Relaxed crystal structures

NpMn2Si2 (Immm), relaxed in r2SCAN:
{"group": "Immm", "cell": {"a": 3.827, "b": 4.102, "c": 10.644}, "sites": [["Np", "2a", 0, 0, 0], ["Mn", "4j", 0.5, 0, 0.2434], ["Si", "4i", 0, 0, 0.3863]]}

AcMn2Ge2 (I4/mmm), relaxed in r2SCAN:
{"group": "I4/mmm", "cell": {"a": 4.294, "c": 11.403}, "sites": [["Ac", "2a", 0, 0, 0], ["Mn", "4d", 0, 0.5, 0.25], ["Ge", "4e", 0, 0, 0.3731]]}

PuMn2Ge2 (I4/mmm), relaxed in r2SCAN:
{"group": "I4/mmm", "cell": {"a": 4.089, "c": 11.075}, "sites": [["Pu", "2a", 0, 0, 0], ["Mn", "4d", 0, 0.5, 0.25], ["Ge", "4e", 0, 0, 0.3839]]}

AcMn2GeN (Cmcm), relaxed in r2SCAN:
{"group": "Cmcm", "cell": {"a": 4.039, "b": 11.772, "c": 7.476}, "sites": [["Ac", "4c", 0, 0.5449, 0.25], ["Mn", "8f", 0, 0.8379, 0.0585], ["Ge", "4c", 0, 0.2702, 0.25], ["N", "4a", 0, 0, 0]]}

CaMn2SbN (Cmcm), relaxed in r2SCAN:
{"group": "Cmcm", "cell": {"a": 3.938, "b": 12.367, "c": 7.533}, "sites": [["Ca", "4c", 0, 0.5309, 0.25], ["Mn", "8f", 0, 0.8532, 0.0548], ["Sb", "4c", 0, 0.2601, 0.25], ["N", "4a", 0, 0, 0]]}

Mn2Ni2Sb (P3m1), relaxed in r2SCAN:
{"group": "P3m1", "cell": {"a": 4.14, "c": 5.144}, "sites": [["Mn", "1a", 0, 0, 0], ["Ni", "1b", "1/3", "2/3", 0.1924], ["Mn", "1c", "2/3", "1/3", 0.3323], ["Ni", "1a", 0, 0, 0.487], ["Sb", "1b", "1/3", "2/3", 0.6939]]}
